Relaxed surfaces of SbCu3Te4 (P-43m)

Miller indices refer to the conventional cell with roughly a = 6.1 Å. A slab's termination, or an adsorbate's site, needn't be the most stable one. Unless it was free, the lattice is the bulk crystal's, which may come from another functional.

A (111) slab (9 Cu, 3 Sb and 12 Te atoms), relaxed in RPBE with the first 8 atoms held:
24
Lattice="8.7752 0 0 4.3876 7.5996 0 0 0 22.413" pbc="T T F"
Te 8.775 2.738 10.722
Te 6.759 6.231 10.722
Te 10.792 6.231 10.722
Te 4.388 2.533 11.012
Sb 0 0 11.691
Cu 4.388 0 11.691
Cu 2.194 3.8 11.691
Cu 6.581 3.8 11.691
Te 2.058 1.188 7.119
Te 6.717 1.188 7.119
Te 4.388 5.223 7.119
Te 8.775 5.066 7.666
Sb 4.388 2.533 8.122
Cu 8.775 2.505 8.086
Cu 6.557 6.347 8.086
Cu 10.994 6.347 8.086
Te 4.388 0.064 14.325
Te 2.249 3.768 14.325
Te 6.526 3.768 14.325
Te 0 0 14.778
Cu 2.187 1.263 14.794
Cu 6.588 1.263 14.794
Cu 4.388 5.074 14.794
Sb 8.775 5.066 15.583

A (111) slab with H added as an adsorbate (9 Cu, 1 H, 3 Sb and 12 Te atoms), relaxed in RPBE with the first 12 atoms held:
25
Lattice="8.7752 0 0 4.3876 7.5996 0 0 0 22.413" pbc="T T F"
Sb 8.775 5.066 5.58
Te 0 0 6.384
Cu 2.187 1.263 6.369
Cu 6.588 1.263 6.369
Cu 4.388 5.074 6.369
Te 4.388 0.064 6.838
Te 2.249 3.768 6.838
Te 6.526 3.768 6.838
Sb 0 0 9.472
Cu 4.388 0 9.472
Cu 2.194 3.8 9.472
Cu 6.581 3.8 9.472
Te 4.388 2.533 10.18
Te 8.775 2.711 10.439
Te 6.736 6.244 10.439
Te 10.815 6.244 10.439
Sb 4.388 2.533 13.072
Cu 8.775 2.457 13.085
Cu 6.515 6.371 13.085
Cu 11.035 6.371 13.085
Te 8.775 5.066 13.66
Te 2.06 1.189 14.079
Te 6.716 1.189 14.079
Te 4.388 5.221 14.079
H 8.775 5.066 15.343

A (111) slab with H added as an adsorbate (9 Cu, 1 H, 3 Sb and 12 Te atoms), relaxed in RPBE with the first 12 atoms held:
25
Lattice="8.7752 0 0 4.3876 7.5996 0 0 0 22.413" pbc="T T F"
Sb 8.775 5.066 5.58
Te 0 0 6.384
Cu 2.187 1.263 6.369
Cu 6.588 1.263 6.369
Cu 4.388 5.074 6.369
Te 4.388 0.064 6.838
Te 2.249 3.768 6.838
Te 6.526 3.768 6.838
Sb 0 0 9.472
Cu 4.388 0 9.472
Cu 2.194 3.8 9.472
Cu 6.581 3.8 9.472
Te 4.39 2.535 10.169
Te 10.81 6.241 10.384
Te 8.766 2.719 10.475
Te 6.737 6.232 10.475
Cu 11.379 6.569 12.877
Cu 8.661 2.433 13.096
Sb 4.319 2.493 13.052
Cu 6.438 6.284 13.096
H 9.788 5.651 13.278
Te 1.991 1.15 14.004
Te 8.414 4.858 13.986
Te 6.623 1.169 14.147
Te 4.324 5.151 14.147

A (111) slab with CO added as an adsorbate (1 C, 9 Cu, 1 O, 3 Sb and 12 Te atoms), relaxed in RPBE with the first 12 atoms held:
26
Lattice="8.7752 0 0 4.3876 7.5996 0 0 0 22.413" pbc="T T F"
Te 2.058 1.188 5.869
Te 6.717 1.188 5.869
Te 4.388 5.223 5.869
Te 8.775 5.066 6.416
Cu 8.775 2.505 6.836
Cu 6.557 6.347 6.836
Cu 10.994 6.347 6.836
Sb 4.388 2.533 6.872
Te 8.775 2.738 9.472
Te 6.759 6.231 9.472
Te 10.792 6.231 9.472
Te 4.388 2.533 9.762
Cu 6.597 3.813 10.416
Cu 10.954 3.813 10.416
Cu 8.775 7.57 10.444
Sb 4.388 7.59 10.539
Te 4.388 0.069 13.084
Te 2.293 3.805 13.057
Te 6.482 3.805 13.057
Cu 2.163 1.291 13.502
Cu 6.612 1.291 13.502
Te 4.388 7.551 13.527
Cu 4.388 4.986 14.243
Sb 8.775 5.039 14.301
C 4.388 4.814 16.095
O 4.388 4.696 17.24

A (111) slab with CO added as an adsorbate (1 C, 9 Cu, 1 O, 3 Sb and 12 Te atoms), relaxed in RPBE with the first 12 atoms held:
26
Lattice="8.7752 0 0 4.3876 7.5996 0 0 0 22.413" pbc="T T F"
Sb 8.775 5.066 5.58
Te 0 0 6.384
Cu 2.187 1.263 6.369
Cu 6.588 1.263 6.369
Cu 4.388 5.074 6.369
Te 4.388 0.064 6.838
Te 2.249 3.768 6.838
Te 6.526 3.768 6.838
Sb 0 0 9.472
Cu 4.388 0 9.472
Cu 2.194 3.8 9.472
Cu 6.581 3.8 9.472
Te 4.377 2.539 10.173
Te 8.746 2.679 10.383
Te 10.828 6.285 10.383
Te 6.94 6.126 10.66
Cu 8.517 2.621 13.022
Cu 10.764 6.512 13.021
Sb 4.186 2.648 13.107
Te 8.35 5.312 13.142
Te 6.513 1.305 14.098
Te 1.791 1.483 14.183
Te 3.998 5.305 14.182
Cu 6.415 6.429 14.583
C 6.774 6.206 16.419
O 7.002 6.057 17.534

A (111) slab (9 Cu, 3 Sb and 12 Te atoms), relaxed in RPBE with the first 12 atoms held:
24
Lattice="8.7752 0 0 4.3876 7.5996 0 0 0 22.413" pbc="T T F"
Te 2.058 1.188 5.869
Te 6.717 1.188 5.869
Te 4.388 5.223 5.869
Te 8.775 5.066 6.416
Cu 8.775 2.505 6.836
Cu 6.557 6.347 6.836
Cu 10.994 6.347 6.836
Sb 4.388 2.533 6.872
Te 8.775 2.738 9.472
Te 6.759 6.231 9.472
Te 10.792 6.231 9.472
Te 4.388 2.533 9.762
Cu 6.601 3.811 10.415
Cu 10.949 3.811 10.415
Cu 8.775 7.577 10.417
Sb 0 -0.001 10.552
Te 4.388 0.055 13.058
Te 2.245 3.767 13.058
Te 6.53 3.767 13.058
Cu 2.188 1.259 13.549
Cu 6.587 1.259 13.549
Cu 4.388 5.064 13.558
Te 4.388 7.593 13.633
Sb 8.775 5.06 14.324
